Relaxed point defects in LiNb3O8 (P21/c)

Each is one defect in a periodic cell, named by the atoms that it adds and removes. Nearby atoms may have rearranged, and its site needn't be the most stable one. Unless it was free, the lattice is the bulk crystal's, which may come from another functional.

One interstitial Nb atom (Li8Nb25O64, charge -1), loosely relaxed in r2SCAN:
97
Lattice="7.4916 -5.0249 0.0025 7.4916 5.0249 0.0025 2.9267 0 14.6363" pbc="T T T"
O 2.46 -0.477 0.547
O 9.949 -0.47 0.504
O 6.19 2.831 0.533
O 6.194 -2.091 0.625
Nb 5.273 1.188 1.027
Nb 12.788 1.313 1.003
Li 9.003 -3.796 1.157
Li 8.939 1.209 1.176
O 7.16 -4.608 1.292
O 7.074 0.347 1.411
O 3.591 2.1 1.429
O 11.069 2.134 1.387
Nb 6.933 3.761 2.127
O 4.716 -0.398 2.234
O 12.295 -0.321 2.165
O 8.62 2.942 2.205
O 8.534 -2.097 2.3
Nb 10.46 -1.307 2.349
Nb 6.88 -1.286 2.419
Nb 3.027 -1.363 2.481
O 5.845 2.099 3.049
O 5.859 -2.932 3.089
O 2.091 0.339 3.128
O 9.506 0.378 3.094
Nb 12.468 -1.203 4.097
O 14.49 -0.468 4.065
O 6.851 -0.405 4.171
O 10.596 2.853 4.154
O 10.634 -2.191 4.259
Nb 9.651 -3.814 4.8
Nb 9.656 1.095 4.829
Nb 5.826 1.242 4.903
Nb 13.5 1.202 4.885
O 7.965 -2.859 5.036
O 4.144 0.485 5.041
O 11.586 0.539 5.041
O 7.966 2.116 5.068
O 5.59 -2.131 5.907
O 9.109 -0.431 5.875
O 9.203 4.639 5.888
O 13.11 -2.038 5.961
Li 3.75 -1.318 6.045
Nb 7.292 -1.256 6.273
Nb 7.552 3.716 6.27
Li 10.854 -1.283 6.418
O 14.108 0.351 6.611
O 6.527 0.416 6.685
O 10.208 2.028 6.736
O 10.193 -3.041 6.757
O 7.649 -2.028 7.937
O 7.723 2.958 7.948
O 3.902 -0.415 7.997
O 11.374 -0.375 8.012
Nb 10.501 -3.817 8.395
Nb 10.489 1.281 8.387
Li 6.676 1.288 8.514
Li 14.184 1.254 8.476
O 12.294 -2.877 8.738
O 8.771 -4.665 8.773
O 8.788 0.375 8.763
O 12.308 2.142 8.754
O 9.947 -2.154 9.584
O 6.298 -0.454 9.608
O 13.794 -0.476 9.586
O 9.956 2.88 9.618
Nb 4.642 -1.251 9.726
Nb 12.118 -1.244 9.707
Nb 8.285 -1.222 9.76
Nb 8.277 3.805 9.8
O 7.298 -2.873 10.463
O 3.569 0.374 10.45
O 11.059 0.377 10.459
O 7.281 2.148 10.459
O 12.056 -2.135 11.463
O 8.331 -0.367 11.454
O 15.82 -0.366 11.48
O 12.065 2.887 11.479
Nb 7.34 1.275 12.137
Nb 10.996 -3.766 12.221
Nb 10.99 1.268 12.209
Nb 14.833 1.307 12.154
O 9.333 -2.975 12.317
O 5.667 0.357 12.324
O 13.166 0.367 12.307
O 9.317 2.04 12.316
O 14.339 -2.151 13.156
O 6.85 -2.135 13.168
O 3.316 -0.38 13.169
O 10.809 -0.367 13.168
Li 8.959 -1.236 13.403
Li 8.9 3.781 13.366
Nb 12.622 -1.269 13.5
Nb 5.126 -1.271 13.551
O 11.734 -2.909 13.92
O 11.731 2.113 13.933
O 7.93 0.448 13.982
O 15.449 0.489 13.983

One interstitial Nb atom (Li8Nb25O64, charge +5), loosely relaxed in r2SCAN:
97
Lattice="7.4916 -5.0249 0.0025 7.4916 5.0249 0.0025 2.9267 0 14.6363" pbc="T T T"
Li 7.772 3.588 0.185
O 10.011 -0.511 0.64
O 2.416 -0.38 0.556
O 6.241 -2.143 0.713
O 6.133 2.931 0.764
Nb 5.24 1.263 1.079
Nb 12.742 1.323 1.1
Nb 8.955 -3.753 1.17
Li 8.993 1.207 1.18
O 14.747 0.343 1.419
O 7.052 0.377 1.448
O 11.034 2.167 1.402
O 3.433 2.09 1.452
O 8.528 3.05 2.222
O 8.566 -2.113 2.285
O 4.734 -0.405 2.277
O 12.34 -0.359 2.33
Nb 3.051 -1.341 2.53
Nb 6.842 -1.193 2.47
Nb 10.598 -1.152 2.557
Nb 6.798 3.624 2.654
O 5.857 -2.892 3.146
O 2.08 0.419 3.073
O 9.562 0.36 3.174
O 5.812 2.074 3.205
O 10.623 -2.162 4.118
O 6.846 -0.367 4.204
O 14.369 -0.322 4.204
O 10.61 2.866 4.163
Nb 9.637 -3.797 4.92
Nb 13.254 1.289 4.949
O 4.1 0.445 5.049
O 11.607 0.472 5.026
Nb 9.604 1.198 4.964
O 7.965 2.181 5.035
O 7.979 -2.858 5.07
Nb 5.774 1.2 5.056
O 9.124 4.65 5.828
O 5.602 -2.118 5.917
O 9.122 -0.388 5.889
O 5.617 2.893 5.906
Li 3.724 -1.259 6.187
Li 11.291 -1.239 6.201
Nb 7.412 -1.284 6.311
Nb 7.396 3.801 6.297
O 10.26 -2.976 6.704
O 6.533 0.386 6.696
O 14.011 0.412 6.65
O 10.256 2.018 6.731
O 7.702 3.038 7.949
O 7.707 -2.02 7.961
O 3.938 -0.321 8.022
O 11.441 -0.36 8.072
Nb 10.552 -3.691 8.405
Nb 10.554 1.268 8.424
Li 6.701 1.319 8.567
Li 14.181 1.297 8.551
O 8.832 -4.602 8.778
O 12.328 -2.835 8.822
O 8.828 0.415 8.784
O 12.353 2.182 8.775
O 9.979 -2.11 9.635
O 6.344 -0.432 9.623
O 9.998 2.91 9.619
Nb 4.677 -1.202 9.681
O 13.836 -0.44 9.676
Nb 8.35 3.869 9.748
Nb 12.168 -1.199 9.809
Nb 8.332 -1.146 9.798
O 7.35 -2.83 10.51
O 3.57 0.4 10.481
O 11.116 0.448 10.523
O 7.346 2.197 10.483
O 15.889 -0.351 11.516
O 8.379 -0.317 11.512
O 12.109 -2.074 11.615
O 12.17 2.995 11.553
Nb 7.461 1.347 12.118
Nb 15.049 1.311 12.121
Nb 11.082 -3.787 12.188
Nb 11.059 1.332 12.264
O 9.426 -2.947 12.394
O 5.716 0.453 12.353
O 13.263 0.485 12.438
O 9.373 2.096 12.405
O 7.042 -2.095 13.243
O 14.383 -2.104 13.229
O 3.408 -0.286 13.287
O 10.911 -0.278 13.26
Li 8.703 3.825 13.341
Nb 5.39 -1.271 13.355
Li 9.066 -1.21 13.481
Nb 12.776 -1.09 13.51
O 11.798 2.275 13.979
O 11.79 -2.86 14.119
O 7.942 0.506 14.075
O 15.504 0.5 14.104

One interstitial Nb atom (Li8Nb25O64, atomic moments summing to 0.9 μB), loosely relaxed in r2SCAN:
97
Lattice="7.4916 -5.0249 0.0025 7.4916 5.0249 0.0025 2.9267 0 14.6363" pbc="T T T"
O 9.994 -0.523 0.543
O 6.182 -2.08 0.62
O 2.491 -0.466 0.551
O 6.099 2.863 0.694
Li 9.425 1.269 0.847
Nb 5.135 1.235 1.019
Nb 12.881 1.252 0.997
Li 8.96 -3.815 1.193
O 14.609 0.414 1.373
O 7.057 0.452 1.424
O 3.492 2.144 1.409
O 11.098 2.122 1.405
O 4.726 -0.366 2.236
O 12.23 -0.324 2.241
O 8.611 3.045 2.218
O 8.564 -2.026 2.27
Nb 3.061 -1.368 2.441
Nb 6.862 -1.331 2.381
Nb 6.697 3.768 2.408
Nb 10.536 -1.273 2.497
O 9.568 0.361 3.015
O 5.84 -2.905 3.123
O 2.082 0.351 3.137
Nb 7.755 1.392 3.17
O 5.714 2.092 3.241
O 10.607 -2.173 4.156
O 14.331 -0.391 4.2
O 6.842 -0.331 4.178
O 10.645 2.881 4.158
Nb 9.617 -3.842 4.803
Nb 13.297 1.24 4.903
O 7.946 -2.878 5.037
O 11.651 0.411 5.003
Nb 9.745 1.212 4.956
O 4.042 0.414 5.071
Nb 5.681 1.268 5.123
O 7.892 2.203 5.094
O 9.087 -0.402 5.837
O 5.599 -2.13 5.855
O 9.11 4.661 5.899
O 13.021 -2.098 5.992
Li 3.71 -1.271 6.148
Li 11.183 -1.274 6.173
Nb 7.397 -1.284 6.261
Nb 7.4 3.828 6.284
O 10.219 -2.987 6.721
O 6.484 0.359 6.709
O 13.989 0.432 6.66
O 10.236 2.063 6.78
O 7.671 -2.033 7.922
O 7.659 3.01 7.93
O 3.88 -0.376 7.992
O 11.37 -0.375 8.003
Nb 10.479 -3.763 8.37
Nb 10.491 1.266 8.431
Li 14.154 1.299 8.544
Li 6.694 1.298 8.555
O 8.757 -4.631 8.749
O 12.289 -2.87 8.746
O 8.767 0.382 8.758
O 12.296 2.171 8.753
O 9.937 -2.135 9.589
O 6.299 -0.448 9.6
O 13.776 -0.45 9.606
O 9.937 2.9 9.618
Nb 4.626 -1.219 9.716
Nb 12.11 -1.236 9.706
Nb 8.275 -1.2 9.787
Nb 8.273 3.843 9.778
O 7.278 -2.86 10.449
O 3.548 0.397 10.442
O 7.284 2.165 10.443
O 11.05 0.399 10.458
O 12.045 -2.118 11.472
O 8.34 -0.347 11.468
O 15.817 -0.345 11.468
O 12.053 2.911 11.466
Nb 7.342 1.319 12.121
Nb 14.818 1.322 12.143
Nb 10.974 -3.741 12.194
Nb 10.993 1.288 12.216
O 9.313 -2.952 12.314
O 5.668 0.387 12.305
O 13.165 0.376 12.341
O 9.317 2.055 12.338
O 6.835 -2.121 13.157
O 14.34 -2.136 13.158
O 3.315 -0.35 13.167
O 10.818 -0.341 13.194
Li 8.938 -1.203 13.381
Li 8.925 3.796 13.384
Nb 12.608 -1.283 13.529
Nb 5.127 -1.211 13.528
O 11.718 -2.907 13.924
O 11.743 2.156 13.912
O 7.911 0.469 13.987
O 15.457 0.493 13.981

One interstitial Nb atom (Li8Nb25O64, charge +2, atomic moments summing to 0.9 μB), loosely relaxed in r2SCAN:
97
Lattice="7.4916 -5.0249 0.0025 7.4916 5.0249 0.0025 2.9267 0 14.6363" pbc="T T T"
O 9.976 -0.524 0.599
O 2.404 -0.392 0.582
O 6.263 3.012 0.676
O 6.163 -2.121 0.769
Nb 5.451 1.324 1.007
Li 8.971 1.273 1.25
Nb 12.669 1.302 1.193
Nb 9.174 -3.56 1.307
O 3.65 1.987 1.431
O 10.985 2.201 1.408
O 7.234 -4.566 1.513
O 7.133 0.393 1.484
O 12.298 -0.357 2.284
O 4.725 -0.335 2.254
O 8.567 3.076 2.346
O 8.43 -2 2.4
Nb 3.054 -1.272 2.543
Nb 10.473 -1.31 2.466
Nb 6.723 -1.195 2.498
Nb 6.86 3.78 2.574
O 2.099 0.464 3.137
O 5.768 -2.89 3.206
O 9.635 0.427 3.194
O 5.869 2.154 3.162
O 10.595 -2.17 4.15
O 6.82 -0.334 4.245
O 14.376 -0.306 4.243
O 10.632 2.913 4.184
Nb 9.632 1.207 4.889
Nb 9.635 -3.733 4.985
Nb 5.776 1.286 4.972
Nb 13.267 1.283 5.015
O 7.956 -2.835 5.1
O 4.121 0.486 5.052
O 11.613 0.488 5.103
O 7.973 2.191 5.066
O 5.597 -2.101 5.948
O 9.119 -0.364 5.903
O 5.618 2.934 5.91
O 9.148 4.664 5.873
Li 3.741 -1.254 6.163
Li 11.263 -1.229 6.176
Nb 7.396 -1.193 6.305
Nb 7.434 3.791 6.294
O 6.511 0.448 6.687
O 14.037 0.41 6.692
O 10.265 -2.962 6.752
O 10.259 2.048 6.759
O 7.69 -1.998 7.948
O 7.707 3.02 7.949
O 3.954 -0.365 8.031
O 11.438 -0.368 8.042
Nb 10.562 -3.765 8.428
Nb 10.534 1.278 8.412
Li 14.213 1.29 8.543
Li 6.702 1.312 8.566
O 8.843 -4.625 8.79
O 12.345 -2.858 8.805
O 8.827 0.4 8.783
O 12.362 2.159 8.78
O 10 -2.136 9.632
O 13.837 -0.446 9.629
O 10.004 2.9 9.619
Nb 4.69 -1.255 9.742
Nb 12.166 -1.201 9.743
O 6.342 -0.447 9.654
Nb 8.339 -1.195 9.778
Nb 8.325 3.831 9.789
O 7.357 -2.859 10.516
O 3.595 0.398 10.464
O 11.123 0.412 10.494
O 7.346 2.173 10.502
O 8.406 -0.374 11.489
O 15.863 -0.341 11.492
O 12.14 2.926 11.544
O 12.137 -2.1 11.563
Nb 7.414 1.233 12.131
Nb 11.116 -3.753 12.169
Nb 11.035 1.293 12.243
Nb 15.004 1.365 12.19
O 9.372 2.075 12.338
O 9.446 -2.971 12.402
O 5.699 0.388 12.377
O 13.293 0.43 12.421
Li 8.59 3.666 13.094
O 14.367 -2.183 13.219
O 3.415 -0.343 13.172
O 10.884 -0.342 13.201
O 6.963 -2.097 13.261
Nb 5.233 -1.314 13.536
Li 9.078 -1.238 13.535
Nb 12.751 -1.15 13.488
O 8.068 0.504 14.022
O 11.768 2.146 13.985
O 11.781 -2.892 14.111
O 15.613 0.472 14.136
Li 9.865 4.612 14.592

One interstitial Nb atom (Li8Nb25O64, charge +4, atomic moments summing to 0.9 μB), loosely relaxed in r2SCAN:
97
Lattice="7.4916 -5.0249 0.0025 7.4916 5.0249 0.0025 2.9267 0 14.6363" pbc="T T T"
Li 7.777 3.599 0.182
O 2.452 -0.402 0.532
O 9.991 -0.513 0.642
O 6.244 -2.156 0.713
O 6.134 2.927 0.754
Nb 5.245 1.262 1.068
Nb 12.769 1.293 1.089
Nb 8.981 -3.744 1.191
Li 8.978 1.213 1.171
O 14.696 0.338 1.426
O 11.048 2.143 1.416
O 7.049 0.382 1.452
O 3.466 2.099 1.483
O 8.533 3.062 2.209
O 8.551 -2.077 2.334
O 4.73 -0.403 2.272
O 12.317 -0.366 2.335
Nb 3.047 -1.354 2.507
Nb 6.838 -1.2 2.474
Nb 10.573 -1.156 2.555
Nb 6.802 3.661 2.628
O 2.1 0.422 3.09
O 5.842 -2.89 3.164
O 9.57 0.386 3.186
O 5.821 2.092 3.203
O 10.621 -2.152 4.133
O 6.845 -0.358 4.212
O 14.368 -0.317 4.218
O 10.605 2.88 4.162
Nb 9.642 -3.789 4.92
O 11.609 0.479 5.037
Nb 5.776 1.216 5.042
Nb 9.61 1.211 4.968
Nb 13.258 1.293 4.952
O 7.967 2.19 5.039
O 7.978 -2.856 5.081
O 4.107 0.453 5.06
O 9.128 4.656 5.844
O 5.605 -2.112 5.928
O 9.125 -0.38 5.895
O 5.618 2.902 5.911
Li 3.728 -1.254 6.187
Li 11.291 -1.236 6.203
Nb 7.408 -1.271 6.311
Nb 7.4 3.811 6.297
O 10.263 -2.973 6.711
O 6.535 0.401 6.694
O 14.014 0.417 6.664
O 10.259 2.029 6.738
O 7.704 3.036 7.948
O 7.712 -2.016 7.956
O 3.94 -0.327 8.023
O 11.443 -0.36 8.065
Nb 10.558 -3.701 8.407
Nb 10.555 1.267 8.426
Li 6.704 1.325 8.57
Li 14.187 1.302 8.553
O 8.832 -4.602 8.778
O 12.332 -2.831 8.813
O 8.829 0.416 8.78
O 12.356 2.185 8.77
O 9.986 -2.111 9.633
O 6.35 -0.428 9.619
O 10.002 2.911 9.62
Nb 4.686 -1.206 9.696
O 13.838 -0.432 9.67
Nb 8.349 3.863 9.747
Nb 8.335 -1.15 9.801
Nb 12.17 -1.195 9.806
O 7.345 -2.831 10.508
O 3.58 0.402 10.476
O 11.118 0.449 10.511
O 7.344 2.198 10.478
O 15.891 -0.359 11.509
O 8.386 -0.321 11.504
O 12.168 2.986 11.545
O 12.105 -2.076 11.597
Nb 7.448 1.346 12.122
Nb 15.022 1.293 12.12
Nb 11.073 -3.79 12.207
O 5.722 0.445 12.334
Nb 11.05 1.334 12.274
O 9.414 -2.961 12.38
O 13.253 0.459 12.424
O 9.369 2.104 12.399
O 7.048 -2.118 13.245
O 14.374 -2.111 13.228
O 10.894 -0.286 13.248
O 3.401 -0.301 13.278
Li 8.717 3.809 13.334
Nb 5.4 -1.266 13.387
Li 9.061 -1.22 13.474
Nb 12.75 -1.125 13.526
O 11.787 2.254 13.971
O 11.782 -2.873 14.078
O 7.95 0.499 14.058
O 15.493 0.483 14.089

One Nb vacancy (Li8Nb23O64, charge -5), loosely relaxed in r2SCAN:
95
Lattice="7.4916 -5.0249 0.0025 7.4916 5.0249 0.0025 2.9267 0 14.6363" pbc="T T T"
O 2.509 -0.512 0.545
O 9.951 -0.451 0.543
O 6.187 -2.161 0.679
O 6.23 2.897 0.652
Nb 5.358 1.277 1.113
Nb 12.646 1.294 1.156
Li 8.905 -3.822 1.283
Li 9.043 1.246 1.293
O 7.138 0.314 1.402
O 14.574 0.35 1.419
O 3.615 2.102 1.405
O 11.025 2.155 1.429
O 4.784 -0.373 2.236
O 12.233 -0.393 2.229
O 8.596 -2.053 2.279
O 8.586 2.945 2.263
Nb 6.894 -1.309 2.419
Nb 6.943 3.797 2.431
Nb 10.552 -1.418 2.56
Nb 2.973 -1.053 2.602
O 2.01 0.373 2.977
O 5.799 -2.921 3.116
O 9.591 0.348 3.129
O 5.906 2.106 3.077
O 6.89 -0.417 4.137
O 10.855 -2.003 4.176
O 14.36 -0.442 4.219
O 10.575 2.901 4.196
Nb 9.726 1.208 4.791
O 4.207 0.363 4.928
Nb 5.745 1.237 4.931
O 7.762 -2.815 5.042
O 11.639 0.548 5.044
Nb 13.379 1.364 5.03
O 8.021 2.127 5.044
O 9.169 -0.357 5.88
O 5.567 2.822 5.927
O 5.491 -2.095 5.962
Li 11.235 -1.416 5.981
Li 3.572 -1.088 5.996
Nb 7.513 -1.307 6.149
Nb 7.531 3.821 6.14
O 9.176 4.465 6.134
O 6.542 0.347 6.584
O 13.994 0.39 6.668
O 10.235 -2.875 6.847
O 10.247 1.997 6.769
O 7.643 -2.007 7.937
O 3.902 -0.387 8.007
O 11.387 -0.402 8.018
O 7.587 2.992 7.955
Nb 10.457 -3.752 8.339
Li 6.635 1.253 8.318
Nb 10.498 1.232 8.394
Li 14.176 1.275 8.454
O 8.733 -4.622 8.814
O 12.3 -2.894 8.794
O 8.772 0.389 8.781
O 12.307 2.135 8.789
O 9.937 -2.125 9.621
O 6.265 -0.434 9.603
O 13.738 -0.439 9.629
O 9.936 2.893 9.587
Nb 12.093 -1.264 9.727
Nb 4.602 -1.223 9.691
Nb 8.236 -1.241 9.742
Nb 8.222 3.764 9.652
O 7.308 -2.857 10.521
O 3.564 0.376 10.506
O 11.044 0.382 10.487
O 7.307 2.168 10.542
O 15.778 -0.37 11.44
O 8.301 -0.345 11.441
O 12.052 -2.131 11.505
O 12.046 2.903 11.483
Nb 14.891 1.204 12.184
Nb 7.382 1.282 12.211
Nb 11.016 1.273 12.236
Nb 11.013 -3.773 12.257
O 9.353 -2.972 12.362
O 5.686 0.383 12.378
O 13.155 0.38 12.359
O 9.354 2.069 12.359
O 6.862 -2.132 13.16
O 14.343 -2.122 13.199
O 3.329 -0.376 13.213
O 10.801 -0.369 13.193
Li 8.937 -1.264 13.517
Li 8.955 3.81 13.516
Nb 5.175 -1.3 13.558
Nb 12.619 -1.268 13.582
O 11.735 -2.91 13.984
O 8.011 0.502 14.03
O 15.444 0.516 14.032
O 11.738 2.107 13.96

One Nb vacancy (Li8Nb23O64, charge -3), loosely relaxed in r2SCAN:
95
Lattice="7.4916 -5.0249 0.0025 7.4916 5.0249 0.0025 2.9267 0 14.6363" pbc="T T T"
O 6.199 -2.153 0.633
O 2.454 -0.483 0.59
O 9.975 -0.5 0.583
O 6.176 2.857 0.693
Nb 5.262 1.234 1.058
Nb 12.767 1.264 1.102
Li 9.007 -3.821 1.23
Li 8.957 1.211 1.212
O 7.083 0.329 1.41
O 3.567 2.109 1.438
O 11.066 2.111 1.435
O 14.599 0.346 1.466
O 8.602 -2.105 2.238
O 4.75 -0.408 2.246
O 12.253 -0.401 2.265
O 8.587 2.936 2.27
Nb 6.927 -1.336 2.357
Nb 10.554 -1.267 2.446
Nb 6.921 3.745 2.434
Nb 3.052 -1.332 2.547
O 5.852 -2.896 3.117
O 9.583 0.298 3.14
O 5.819 2.096 3.146
O 2.094 0.323 3.153
O 10.651 -2.154 4.136
O 6.932 -0.44 4.105
O 14.333 -0.612 4.22
O 10.627 2.858 4.159
Nb 5.875 0.999 4.739
Nb 9.648 -3.729 4.826
O 7.935 -3.141 4.886
O 4.169 0.363 4.895
O 11.681 0.487 5.026
Nb 9.685 0.997 4.975
Nb 13.35 1.437 5.054
O 7.986 2.056 5.088
O 5.409 -2.126 5.922
O 1.753 -0.383 5.896
O 9.338 -0.424 5.959
Li 3.683 -1.255 6.103
O 5.655 2.664 6.071
Li 11.188 -1.225 6.154
Nb 7.593 3.751 6.158
O 14.038 0.294 6.598
O 10.321 -3.036 6.688
O 5.982 1.351 6.698
O 10.221 2.091 6.755
O 7.707 3.09 7.918
O 7.628 -2.172 7.973
O 3.899 -0.357 8.031
O 11.41 -0.335 8.025
Li 14.053 1.262 8.323
Nb 10.512 -3.735 8.395
Nb 10.455 1.277 8.396
Li 6.681 1.417 8.619
O 8.751 0.438 8.729
O 8.821 -4.612 8.802
O 12.291 -2.834 8.845
O 12.284 2.174 8.781
Nb 8.172 -1.326 9.415
O 9.972 -2.099 9.577
O 6.26 -0.387 9.594
O 13.774 -0.419 9.61
O 9.936 2.914 9.61
Nb 4.62 -1.226 9.743
Nb 12.089 -1.187 9.766
Nb 8.255 3.852 9.785
O 3.563 0.408 10.493
O 11.038 0.428 10.483
O 7.297 2.187 10.467
O 7.284 -2.814 10.564
O 8.302 -0.363 11.439
O 12.061 -2.091 11.524
O 15.812 -0.332 11.485
O 12.056 2.919 11.51
Nb 7.432 1.14 12.063
Nb 14.86 1.336 12.194
Nb 11.016 -3.752 12.261
Nb 10.996 1.266 12.272
O 9.342 -2.97 12.381
O 5.66 0.381 12.369
O 13.18 0.387 12.374
O 9.33 2.07 12.364
O 6.845 -2.123 13.242
O 14.367 -2.139 13.192
O 3.307 -0.356 13.22
O 10.823 -0.354 13.209
Li 8.991 -1.226 13.403
Li 8.862 3.746 13.444
Nb 12.721 -1.307 13.534
Nb 5.129 -1.248 13.579
O 11.742 -2.896 13.967
O 7.952 0.484 14.011
O 11.729 2.133 13.977
O 15.46 0.481 14.068

One Nb vacancy (Li8Nb23O64, charge -1, atomic moments summing to 1.7 μB), loosely relaxed in r2SCAN:
95
Lattice="7.4916 -5.0249 0.0025 7.4916 5.0249 0.0025 2.9267 0 14.6363" pbc="T T T"
O 2.395 -0.414 0.536
O 9.958 -0.483 0.613
O 6.181 2.936 0.629
O 6.153 -2.114 0.663
Nb 5.344 1.304 0.987
Li 8.879 -3.707 1.115
Nb 12.726 1.304 1.114
Li 8.939 1.235 1.186
O 7.07 0.374 1.382
O 14.588 0.425 1.447
O 3.574 2.128 1.446
O 11.031 2.173 1.473
O 4.721 -0.339 2.209
O 8.583 -2.045 2.265
Nb 2.997 -1.117 2.278
O 12.222 -0.364 2.276
O 8.555 2.985 2.266
Nb 6.893 -1.293 2.395
Nb 6.91 3.84 2.411
Nb 10.557 -1.334 2.451
O 5.841 -2.875 3.148
O 5.762 2.166 3.065
O 9.583 0.33 3.229
O 2.124 0.373 3.202
O 6.854 -0.338 4.05
O 10.65 2.986 4.079
O 10.59 -2.13 4.183
O 14.341 -0.557 4.192
Nb 5.862 1.223 4.689
Nb 9.886 1.443 4.709
Nb 9.618 -3.746 4.931
O 7.916 -3.102 4.97
O 4.236 0.462 5.048
Nb 13.354 1.418 5.05
O 11.608 0.467 5.074
O 8.021 2.01 5.062
O 5.367 -2.169 5.934
O 9.197 4.612 5.901
O 5.74 2.648 5.977
Li 11.584 -1.308 6.187
Li 3.757 -1.131 6.187
Nb 7.487 3.704 6.221
O 8.227 -0.413 6.288
O 7.093 -0.097 6.611
O 13.999 0.276 6.627
O 10.281 -2.949 6.724
O 10.142 1.887 6.72
O 7.706 2.997 7.93
O 11.392 -0.383 8.005
O 3.932 -0.332 8.008
O 7.698 -2.23 8.052
Nb 10.498 -3.732 8.408
Nb 10.477 1.237 8.437
Li 14.057 1.252 8.36
O 8.826 -4.652 8.778
O 12.341 -2.86 8.761
O 8.785 0.381 8.798
Li 6.735 1.383 8.785
O 12.284 2.178 8.755
Nb 8.208 -1.378 9.522
O 10.02 -2.143 9.632
O 6.286 -0.415 9.592
O 13.8 -0.438 9.591
O 9.948 2.908 9.598
Nb 4.628 -1.219 9.723
Nb 12.13 -1.235 9.745
Nb 8.273 3.842 9.812
O 3.57 0.41 10.465
O 11.077 0.407 10.456
O 7.298 2.194 10.482
O 7.249 -2.84 10.591
O 12.091 -2.093 11.507
O 8.296 -0.369 11.478
O 15.823 -0.337 11.503
O 12.057 2.932 11.51
Nb 7.42 1.145 12.08
Nb 11.004 -3.722 12.238
Nb 10.984 1.233 12.244
Nb 14.856 1.315 12.222
O 5.644 0.385 12.339
O 9.332 2.06 12.342
O 9.325 -2.959 12.38
O 13.171 0.382 12.387
O 6.817 -2.117 13.249
O 14.361 -2.141 13.22
O 10.813 -0.361 13.201
O 3.288 -0.335 13.187
Li 8.975 -1.224 13.411
Li 8.888 3.785 13.402
Nb 5.087 -1.272 13.471
Nb 12.727 -1.287 13.561
O 11.722 -2.878 13.947
O 7.941 0.479 14.001
O 11.704 2.142 13.952
O 15.436 0.502 14.089

One Nb vacancy (Li8Nb23O64, charge +1), loosely relaxed in r2SCAN:
95
Lattice="7.4916 -5.0249 0.0025 7.4916 5.0249 0.0025 2.9267 0 14.6363" pbc="T T T"
O 9.942 -0.361 0.444
O 6.228 -2.135 0.664
O 2.458 -0.484 0.67
O 6.193 2.819 0.71
Li 8.637 1.252 0.928
Li 8.925 -3.762 1.039
Nb 12.983 1.212 1.019
Nb 5.253 1.198 1.132
O 11.105 1.985 1.394
O 7.034 0.295 1.485
O 14.661 0.312 1.455
O 3.544 2.106 1.641
Nb 10.457 -1.116 2.052
O 8.612 -2.07 2.217
O 12.248 -0.431 2.204
O 4.684 -0.438 2.3
O 8.603 3.025 2.339
Nb 3.131 -1.566 2.355
Nb 6.927 -1.341 2.517
Nb 6.851 3.661 2.453
O 5.794 -2.93 3.09
O 9.646 0.198 3.245
O 5.83 2.095 3.173
O 10.632 2.79 4.119
O 6.9 -0.378 4.177
O 14.244 -0.442 4.159
O 1.688 0.322 4.388
O 9.247 -3.365 4.594
O 7.869 -2.796 4.8
Nb 9.658 1.177 4.916
Nb 13.272 1.215 4.91
O 4.225 0.415 5.031
Nb 5.791 1.187 4.965
O 8.016 2.121 5.045
O 11.63 0.405 5.077
O 9.144 4.634 5.68
O 5.682 -2.162 5.84
O 9.196 -0.438 5.892
O 5.613 2.89 5.922
Li 3.665 -1.127 6.051
Nb 7.364 3.755 6.223
Nb 7.477 -1.276 6.28
Li 11.294 -1.269 6.277
O 14.062 0.419 6.609
O 6.595 0.343 6.675
O 10.264 2.045 6.706
O 10.361 -2.841 6.839
O 7.718 -2.032 7.944
O 7.737 3.028 7.878
O 3.936 -0.368 7.975
O 11.435 -0.322 8.008
Nb 10.523 -3.713 8.348
Nb 10.513 1.319 8.402
Li 6.75 1.301 8.52
Li 14.214 1.31 8.498
O 8.78 -4.616 8.704
O 12.372 -2.839 8.783
O 8.816 0.41 8.756
O 12.332 2.176 8.755
O 9.992 -2.091 9.618
O 6.346 -0.418 9.599
O 13.827 -0.429 9.576
O 9.964 2.912 9.596
Nb 4.67 -1.181 9.662
Nb 12.151 -1.198 9.655
Nb 8.328 -1.171 9.799
Nb 8.31 3.905 9.755
O 7.33 -2.818 10.48
O 3.59 0.406 10.465
O 11.069 0.433 10.455
O 7.313 2.204 10.476
O 12.076 -2.072 11.494
O 8.361 -0.309 11.493
O 15.859 -0.298 11.453
O 12.084 2.98 11.484
Nb 7.389 1.345 12.132
Nb 11 -3.769 12.192
Nb 11.023 1.372 12.162
Nb 14.88 1.361 12.161
O 9.365 -2.923 12.343
O 13.201 0.438 12.285
O 5.693 0.426 12.368
O 9.334 2.103 12.354
O 6.872 -2.093 13.213
O 14.355 -2.078 13.188
O 3.343 -0.315 13.233
O 10.847 -0.255 13.19
Nb 12.591 -1.281 13.318
Li 9.003 -1.168 13.449
Li 8.963 3.778 13.449
Nb 5.175 -1.199 13.571
O 11.741 -2.845 13.931
O 11.75 2.202 13.919
O 15.512 0.489 14.002
O 7.913 0.53 14.071
